Relaxed point defects in GeO2 (Pbcn)

Each is one defect in a periodic cell, named by the atoms that it adds and removes. Nearby atoms may have rearranged, and its site needn't be the most stable one. Unless it was free, the lattice is the bulk crystal's, which may come from another functional.

One interstitial Cu atom (CuGe32O64, charge +1), loosely relaxed in r2SCAN:
97
Lattice="8.6207 -5.3256 0 8.6207 5.3256 0 0 -5.3256 9.5415" pbc="T T T"
O 7.475 -3.271 0.378
O 11.784 -3.26 0.378
O 3.312 -0.602 0.387
O 7.606 -0.598 0.389
O 11.932 -0.593 0.388
O 16.254 -0.6 0.376
O 7.48 2.062 0.378
O 11.788 2.063 0.383
Ge 8.63 -4.488 1.187
Ge 2.165 -1.824 1.196
Ge 6.47 -1.835 1.189
Ge 10.776 -1.824 1.183
Ge 15.102 -1.822 1.183
Ge 8.623 0.838 1.187
Ge 12.939 0.841 1.191
Ge 4.325 0.862 1.167
O 5.464 -3.263 2.004
O 9.772 -3.264 1.998
O 1.013 -0.599 2.006
O 5.325 -0.589 1.979
O 9.631 -0.598 1.991
O 13.952 -0.603 1.992
O 5.475 2.069 1.994
O 9.774 2.063 1.993
O 11.93 -4.709 2.728
O 11.778 -2.079 2.75
O 11.939 0.569 2.744
O 7.618 -4.736 2.756
O 3.167 -2.07 2.784
O 7.482 -2.079 2.751
O 16.104 -2.07 2.755
O 7.619 0.588 2.752
Ge 8.633 -0.854 3.549
Ge 12.945 -0.875 3.545
Ge 4.311 -0.775 3.511
Ge 10.765 1.769 3.532
Ge 8.613 -6.161 3.564
Ge 6.475 -3.521 3.558
Ge 10.767 -3.507 3.569
Ge 6.485 1.82 3.562
O 5.528 -2.026 4.348
O 5.331 -4.753 4.38
O 9.61 -4.732 4.387
O 1.135 -2.087 4.374
O 9.766 -2.078 4.381
O 14.105 -2.081 4.38
O 5.328 0.604 4.378
O 9.607 0.57 4.363
O 11.872 -5.811 5.084
O 3.049 -3.55 5.125
O 7.485 -3.261 5.135
O 11.775 -3.258 5.137
O 16.11 -3.276 5.144
O 11.957 -0.692 5.133
O 7.64 -0.595 5.135
O 7.627 -5.933 5.155
Cu 4.109 -2.183 5.759
Ge 12.932 -4.452 5.948
Ge 6.492 -7.182 5.954
Ge 10.568 -7.129 5.982
Ge 4.335 -4.656 5.963
Ge 8.61 -4.481 5.964
Ge 10.77 -1.852 5.959
Ge 6.61 -1.821 5.978
Ge 8.632 0.819 5.951
O 5.334 -5.987 6.796
O 9.594 -5.891 6.807
O 1.13 -3.267 6.794
O 5.52 -3.339 6.773
O 9.774 -3.274 6.775
O 14.103 -3.282 6.77
O 5.317 -0.637 6.761
O 9.639 -0.604 6.767
O 7.482 -7.406 7.537
O 3.318 -4.755 7.537
O 16.247 -4.751 7.526
O 7.619 -4.739 7.544
O 11.942 -4.734 7.529
O 11.784 -2.086 7.534
O 11.736 -7.37 7.612
O 7.511 -2.08 7.552
Ge 15.107 -3.518 8.347
Ge 4.309 -6.201 8.372
Ge 8.597 -6.17 8.381
Ge 12.941 -6.149 8.384
Ge 2.168 -3.522 8.364
Ge 6.476 -3.523 8.367
Ge 10.782 -3.512 8.353
Ge 8.65 -0.84 8.357
O 5.473 -7.411 9.161
O 9.759 -7.4 9.166
O 1.016 -4.734 9.158
O 5.318 -4.743 9.155
O 9.626 -4.733 9.162
O 13.948 -4.732 9.161
O 5.476 -2.069 9.152
O 9.787 -2.07 9.164

One interstitial Cu atom (CuGe32O64, charge +3, atomic moments summing to 1.9 μB), loosely relaxed in r2SCAN:
97
Lattice="8.6207 -5.3256 0 8.6207 5.3256 0 0 -5.3256 9.5415" pbc="T T T"
O 7.47 -3.248 0.389
O 11.777 -3.247 0.374
O 3.31 -0.579 0.381
O 7.608 -0.574 0.35
O 11.909 -0.581 0.39
O 16.231 -0.582 0.381
O 7.482 2.097 0.396
O 11.788 2.083 0.4
Ge 8.624 -4.47 1.19
Ge 2.153 -1.791 1.189
Ge 6.462 -1.788 1.166
Ge 10.775 -1.816 1.189
Ge 15.087 -1.788 1.212
Ge 8.627 0.846 1.177
Ge 12.922 0.848 1.201
Ge 4.304 0.857 1.188
O 5.446 -3.228 1.982
O 9.771 -3.247 2.004
O 0.998 -0.579 1.997
O 5.318 -0.582 1.997
O 9.64 -0.582 1.988
O 13.942 -0.572 2.027
O 5.458 2.078 1.99
O 9.76 2.082 1.978
O 7.487 -2.042 2.741
O 7.629 0.59 2.745
O 7.613 -4.718 2.785
O 11.932 -4.721 2.757
O 3.143 -2.051 2.762
O 11.776 -2.059 2.761
O 16.078 -2.064 2.772
O 11.962 0.618 2.801
Ge 8.62 -6.182 3.538
Ge 10.803 -3.489 3.548
Ge 6.475 -3.427 3.479
Ge 6.458 1.781 3.535
Ge 10.733 1.837 3.526
Ge 12.93 -0.877 3.555
Ge 4.303 -0.836 3.562
Ge 8.654 -0.83 3.556
O 9.664 -4.753 4.356
O 5.309 -4.68 4.43
O 1.117 -2.059 4.39
O 5.492 -2.068 4.4
O 9.753 -2.095 4.402
O 14.081 -2.085 4.386
O 5.312 0.58 4.393
O 9.643 0.593 4.383
O 11.918 -5.931 5.144
O 16.097 -3.328 5.117
O 3.122 -3.206 5.092
O 7.647 -0.612 5.134
O 11.9 -0.605 5.119
O 7.633 -6.003 5.198
O 7.497 -3.337 5.172
O 11.766 -3.265 5.154
Ge 10.769 -7.15 5.953
Cu 6.465 -4.728 5.961
Ge 4.003 -4.468 5.956
Ge 8.925 -4.467 5.964
Ge 12.903 -4.508 5.955
Ge 15.085 -2.039 5.959
Ge 10.781 -1.824 5.967
Ge 6.464 -1.715 5.96
Ge 8.647 0.818 5.965
O 5.295 -6.003 6.721
O 5.431 -3.338 6.748
O 9.649 -5.93 6.8
O 1.162 -3.265 6.765
O 14.072 -3.328 6.802
O 9.806 -3.205 6.827
O 5.282 -0.612 6.786
O 9.631 -0.606 6.776
O 7.468 -7.412 7.533
O 11.797 -7.421 7.518
O 7.621 -4.679 7.49
O 11.906 -4.733 7.536
O 16.237 -4.747 7.527
O 7.437 -2.068 7.52
O 11.812 -2.06 7.53
O 3.263 -4.754 7.564
Ge 4.308 -6.183 8.382
Ge 8.619 -6.204 8.363
Ge 12.895 -6.156 8.364
Ge 2.126 -3.489 8.371
Ge 10.816 -3.49 8.393
Ge 15.092 -3.545 8.384
Ge 6.453 -3.427 8.44
Ge 8.625 -0.836 8.357
O 5.471 -7.39 9.147
O 5.315 -4.718 9.134
O 9.586 -4.708 9.119
O 9.772 -7.385 9.159
O 0.995 -4.721 9.162
O 13.919 -4.735 9.175
O 9.786 -2.052 9.157
O 5.442 -2.042 9.178

One interstitial Cu atom (CuGe32O64, charge +2, atomic moments summing to 1 μB), loosely relaxed in r2SCAN:
97
Lattice="8.6207 -5.3256 0 8.6207 5.3256 0 0 -5.3256 9.5415" pbc="T T T"
O 7.47 -3.252 0.389
O 11.778 -3.249 0.373
O 3.31 -0.58 0.374
O 7.614 -0.58 0.371
O 11.92 -0.593 0.38
O 16.235 -0.584 0.38
O 7.482 2.095 0.403
O 11.791 2.089 0.391
Ge 8.624 -4.474 1.193
Ge 2.154 -1.793 1.188
Ge 6.461 -1.793 1.17
Ge 10.774 -1.816 1.189
Ge 15.087 -1.791 1.21
Ge 8.629 0.847 1.186
Ge 12.917 0.847 1.191
Ge 4.304 0.853 1.185
O 9.77 -3.25 2.006
O 5.443 -3.231 1.974
O 0.999 -0.581 2.002
O 5.315 -0.585 1.999
O 9.626 -0.595 1.998
O 13.934 -0.578 2.008
O 5.456 2.075 1.989
O 9.756 2.088 1.985
O 7.611 -4.721 2.78
O 11.93 -4.722 2.757
O 3.147 -2.054 2.758
O 7.469 -2.056 2.751
O 11.778 -2.061 2.761
O 16.079 -2.065 2.77
O 7.625 0.589 2.753
O 11.908 0.599 2.752
Ge 8.618 -6.181 3.55
Ge 6.447 -3.457 3.492
Ge 6.455 1.791 3.539
Ge 10.739 1.831 3.529
Ge 10.796 -3.492 3.556
Ge 12.927 -0.854 3.551
Ge 4.301 -0.836 3.565
Ge 8.638 -0.842 3.565
O 5.235 -4.679 4.339
O 9.656 -4.745 4.37
O 1.128 -2.064 4.383
O 5.477 -2.067 4.396
O 9.757 -2.092 4.402
O 14.083 -2.079 4.382
O 5.31 0.585 4.391
O 9.634 0.59 4.381
O 11.921 -5.928 5.146
O 16.095 -3.325 5.122
O 3.12 -3.214 5.099
O 7.636 -0.618 5.142
O 11.894 -0.606 5.12
O 7.659 -6.011 5.184
O 7.478 -3.328 5.167
O 11.773 -3.262 5.152
Ge 4.054 -4.468 5.933
Ge 10.768 -7.15 5.95
Cu 6.453 -4.708 5.968
Ge 8.873 -4.487 5.984
Ge 12.909 -4.501 5.958
Ge 15.097 -2.004 5.954
Ge 10.782 -1.825 5.968
Ge 6.455 -1.745 5.965
Ge 8.643 0.816 5.962
O 5.299 -5.999 6.728
O 9.663 -5.933 6.806
O 1.158 -3.266 6.765
O 5.42 -3.281 6.775
O 14.08 -3.313 6.793
O 9.808 -3.22 6.814
O 5.293 -0.601 6.782
O 9.632 -0.604 6.776
O 7.473 -7.405 7.536
O 11.784 -7.41 7.522
O 3.277 -4.743 7.546
O 11.916 -4.729 7.538
O 16.24 -4.741 7.529
O 7.453 -2.064 7.523
O 11.807 -2.059 7.533
O 7.693 -4.678 7.576
Ge 4.313 -6.176 8.368
Ge 8.622 -6.178 8.37
Ge 12.909 -6.165 8.355
Ge 2.132 -3.489 8.364
Ge 10.807 -3.494 8.387
Ge 15.092 -3.532 8.377
Ge 6.477 -3.447 8.425
Ge 8.627 -0.835 8.355
O 5.472 -7.386 9.145
O 5.318 -4.719 9.137
O 9.767 -7.388 9.163
O 0.999 -4.721 9.162
O 9.639 -4.726 9.169
O 13.922 -4.732 9.167
O 9.783 -2.054 9.158
O 5.458 -2.048 9.175
